Relaxed point defects in Pt9Zn2Sb (P4/mmm)

Each is one defect in a periodic cell, named by the atoms that it adds and removes. Nearby atoms may have rearranged, and its site needn't be the most stable one. Unless it was free, the lattice is the bulk crystal's, which may come from another functional.

One interstitial H atom (HPt72Sb8Zn16), relaxed in LDA with the lattice free:
97
Lattice="7.786 -7.786 0 7.786 0 -11.7557 15.5721 15.5721 -23.5114" pbc="T T T"
Pt 29.197 7.677 -33.198
Pt 27.361 9.732 -33.192
Pt 25.311 11.569 -33.193
Pt 23.471 13.619 -33.198
Pt 27.245 7.785 -31.303
Zn 25.309 9.731 -31.252
Pt 23.364 11.667 -31.304
Zn 21.409 13.619 -31.254
Pt 27.249 5.835 -29.395
Pt 25.306 7.785 -29.394
Pt 23.363 9.728 -29.394
Pt 21.413 11.671 -29.395
Zn 25.309 5.839 -27.538
Pt 23.363 7.785 -27.489
Zn 21.417 9.731 -27.538
Pt 19.471 11.678 -27.488
Pt 23.257 5.84 -25.598
Pt 21.418 7.892 -25.598
Pt 19.366 9.732 -25.597
Pt 17.525 11.788 -25.597
Sb 21.417 5.838 -23.514
Pt 15.577 7.785 -23.511
Pt 19.47 7.786 -23.517
Pt 23.363 7.785 -23.522
Sb 17.524 9.731 -23.52
Pt 15.577 11.678 -23.517
Pt 21.418 -0.107 -21.436
Pt 19.58 1.947 -21.438
Pt 17.524 3.787 -21.436
Pt 21.416 3.997 -21.436
Pt 15.683 5.84 -21.435
Pt 19.361 5.837 -21.437
Pt 17.523 7.891 -21.436
Pt 15.471 9.731 -21.436
Pt 19.481 -0.001 -19.548
Zn 17.532 1.951 -19.498
Pt 15.577 3.902 -19.548
Pt 19.47 3.892 -19.545
Zn 13.631 5.839 -19.496
Zn 17.523 5.839 -19.496
Pt 15.578 7.786 -19.545
Zn 13.631 9.731 -19.496
Pt 17.563 -0.001 -17.639
Pt 15.578 1.985 -17.639
Pt 13.627 3.9 -17.639
Pt 17.527 3.9 -17.639
Pt 11.692 5.835 -17.639
Pt 15.577 5.842 -17.64
Pt 13.634 7.785 -17.639
Pt 11.692 9.735 -17.639
Zn 17.531 -1.953 -15.78
Zn 13.623 1.951 -15.78
Zn 17.53 1.953 -15.78
Zn 13.631 5.839 -15.782
Pt 15.577 -0.001 -15.699
Pt 11.684 3.892 -15.732
Pt 15.577 3.903 -15.73
Pt 11.695 7.785 -15.73
Pt 15.469 -1.953 -13.835
Pt 13.625 0.108 -13.835
Pt 11.574 1.947 -13.841
Pt 15.685 1.952 -13.836
Pt 13.63 3.788 -13.842
Pt 9.738 3.997 -13.842
Pt 11.794 5.837 -13.84
Pt 9.743 7.677 -13.836
Sb 9.739 -1.947 -11.759
Sb 13.629 -1.947 -11.764
Pt 11.684 -0.001 -11.761
Sb 9.737 1.947 -11.758
Sb 13.631 1.947 -11.765
Pt 7.792 3.893 -11.761
Pt 11.684 3.892 -11.761
Sb 9.737 5.838 -11.763
Pt 13.629 -3.784 -9.682
Pt 11.579 -1.948 -9.68
Pt 9.743 0.108 -9.687
Pt 7.683 1.951 -9.687
Pt 11.684 -3.894 -7.79
Pt 7.792 -0.001 -7.823
Zn 9.743 -1.955 -7.743
Zn 5.839 1.953 -7.743
Pt 11.677 -5.837 -5.883
Pt 9.741 -3.902 -5.883
Pt 7.792 -1.987 -5.884
Pt 5.805 -0.001 -5.884
H 7.786 0.004 -5.883
Zn 9.737 -5.841 -4.026
Pt 7.791 -3.904 -3.974
Zn 5.839 -1.955 -4.024
Pt 3.888 -0.001 -3.975
Pt 7.897 -5.841 -2.087
Pt 5.843 -4.004 -2.084
Pt 4.003 -1.948 -2.086
Pt 1.951 -0.107 -2.087
Sb 5.844 -5.841 -0.002
Pt 3.898 -3.894 -0.006
